Relaxed structures from a DFT study of the aqueous cleavage of the Ga-O bond of Ga(OH)2(H2O)-OSi(OH)3 (a cluster model of a silicate of Ga) by HCl; 3 further explicit waters, its parts already together

They can include metastable forms and fragments. Learned potentials proposed many of the starting structures.

The reactants' complex (1 Cl, 1 Ga, 14 H, 10 O and 1 Si atoms, singlet), relaxed in B3LYP-D4 in a continuum of water:
27
pbc="F F F"
O -1.538 2.13 -2.467
Si -1.17 1.451 -1.022
O -2.259 1.977 0.085
O -1.356 -0.167 -1.274
O 0.342 1.818 -0.592
Ga 1.699 1.155 0.407
O 1.032 -0.03 1.762
O 2.891 2.254 1.212
O 2.599 -0.079 -0.787
Cl -1.664 0.799 2.927
O 0.848 -1.66 -1.761
O 0.465 -2.387 0.935
O -2.169 -1.556 0.91
H -1.26 3.044 -2.627
H -2.112 1.697 1.02
H -1.738 -0.699 -0.528
H 0.185 0.275 2.203
H 3.118 3.017 0.657
H 3.346 -0.574 -0.409
H 1.965 -0.75 -1.238
H -3.025 -2.007 0.972
H 0.009 -1.131 -1.734
H 0.931 -2.025 -2.655
H -0.516 -2.297 0.953
H 0.851 -0.995 1.436
H 0.683 -2.371 -0.021
H -2.157 -0.888 1.637

The products' complex (1 Cl, 1 Ga, 14 H, 10 O and 1 Si atoms, singlet), relaxed in B3LYP-D4 in a continuum of water:
27
pbc="F F F"
O 1.601 2.099 0.039
Si 2.339 0.701 -0.376
O 3.799 1.022 -1.04
O 2.688 -0.244 0.905
O 1.38 -0.132 -1.427
Ga -1.056 0.056 1.911
O -1.533 -1.431 0.796
O 0.59 -0.488 2.537
O -0.935 1.549 0.809
Cl -2.625 0.277 3.442
O -1.086 0.918 -1.803
O 0.463 -2.525 -0.434
O -3.087 -0.834 -1.204
H 0.668 2.014 0.368
H 3.829 1.447 -1.909
H 1.935 -0.382 1.547
H -0.737 -1.897 0.361
H 0.829 -0.047 3.366
H -1.463 2.3 1.119
H 0.507 0.271 -1.68
H -2.186 -1.232 0.044
H -1.125 1.263 -0.871
H -1.175 1.691 -2.381
H 0.888 -1.726 -0.831
H 1.127 -2.894 0.169
H -3.187 -1.57 -1.828
H -2.453 -0.207 -1.63

An intermediate (1 Cl, 1 Ga, 14 H, 10 O and 1 Si atoms, singlet), relaxed in B3LYP-D4 in a continuum of water:
27
pbc="F F F"
O -1.055 -2.151 1.556
Si 0.141 -1.014 1.688
O 1.276 -1.392 0.572
O 0.884 -1.109 3.151
O -0.54 0.424 1.487
Ga -1.399 1.423 0.22
O 1.846 1.726 -1.634
O -0.273 2.754 -0.363
O -1.769 0.254 -1.28
Cl -3.367 2.113 0.929
O -3.018 -1.841 -0.359
O 0.525 -0.652 -2.068
O 3.234 0.385 0.302
H -0.819 -3.083 1.685
H 1.08 2.195 -1.199
H 0.399 -0.797 3.931
H 1.058 0.179 -2.077
H -0.734 3.444 -0.865
H -2.315 -0.549 -0.991
H -2.397 -2.023 0.387
H 2.235 2.353 -2.261
H -3.864 -1.618 0.059
H 2.068 -0.785 0.506
H 0.796 -1.084 -1.229
H -0.898 -0.116 -1.669
H 4.068 0.04 -0.051
H 2.841 0.925 -0.429

An intermediate (1 Cl, 1 Ga, 14 H, 10 O and 1 Si atoms, singlet), relaxed in B3LYP-D4 in a continuum of water:
27
pbc="F F F"
O -2.279 2.784 -0.295
Si -1.755 1.253 -0.101
O -1.784 1.011 1.494
O -2.621 0.226 -1.012
O -0.163 1.087 -0.634
Ga 0.65 -0.208 -1.838
O 2.136 -0.85 -0.973
O -0.744 -1.423 -1.909
O 1.601 2.254 0.697
Cl 1.06 0.824 -3.735
O 2.231 -0.179 1.612
O -0.328 -1.015 2.301
O -0.869 -2.912 0.383
H -2.48 3.098 -1.189
H -1.244 0.235 1.85
H -2.104 -0.511 -1.435
H 0.564 1.627 -0.083
H 2.96 -0.605 -1.423
H 1.238 2.866 1.358
H 1.945 1.471 1.203
H -0.8 -1.909 -2.747
H -0.85 -2.422 -0.477
H 3.042 -0.479 2.049
H 0.607 -0.756 2.132
H -0.517 -1.727 1.64
H -1.778 -3.239 0.465
H 2.28 -0.501 0.668
